Computed properties of Mg4AsF5 (P31m)

Mg4AsF5 was built from Mg4AsCl5 (P-62m; itself a randomly generated crystal) by replacing Cl by F.

Method
Quantum ESPRESSO relaxed the cell in PBEsol, with GBRV 1.5 ultrasoft PBEsol pseudopotentials, cutoffs of 45 Ry for the orbitals and 360 Ry for the density, and Gaussian smearing of 0.02 eV.

Computing times, on virtual CPUs of a shared server
Method | k-points | One run
PBEsol (Quantum ESPRESSO) | 4×4×5 | 2.1 min on 1 CPU
One run is the wall time to compute the 10-atom cell from scratch, at fixed geometry with those k-points, plus any analysis of its bands, orbitals and charges, which differs between methods.

The relaxed crystal lies within 0.1 Å of the higher symmetry P-62m. In a test of crystals so near a higher symmetry, about one in twenty had stopped over 1 meV per atom short of its minimum. A review of the runs doubts the volume per atom, band gap and formation energy, as the cell's symmetry or starting geometry may have kept it from a lower structure.

Structure
data_Mg4AsF5
_symmetry_space_group_name_H-M 'P31m'
_symmetry_Int_Tables_number 157
_cell_length_a 6.376
_cell_length_b 6.376
_cell_length_c 4.545
_cell_angle_alpha 90
_cell_angle_beta 90
_cell_angle_gamma 120
loop_
_atom_site_label
_atom_site_fract_x
_atom_site_fract_y
_atom_site_fract_z
Mg1 0 0.6074 0.4983
Mg2 0 0 0.0004
F1 0 0.6498 0.0013
F2 0.3333 0.6667 0.5001
As1 0 0 0.5006

Properties
Property | PBEsol
Band gap (eV) | 2.23
Formation energy (eV/atom) | −2.446
Volume per atom (Å³) | 16.00

In PBEsol the gap is direct; the valence edge is mainly As p. Local-orbital PBEsol in the program CP2K has no result, as it failed a test of convergence. The machine-learned potential SevenNet-l3i5 has no result, as it relaxes the crystal to another structure.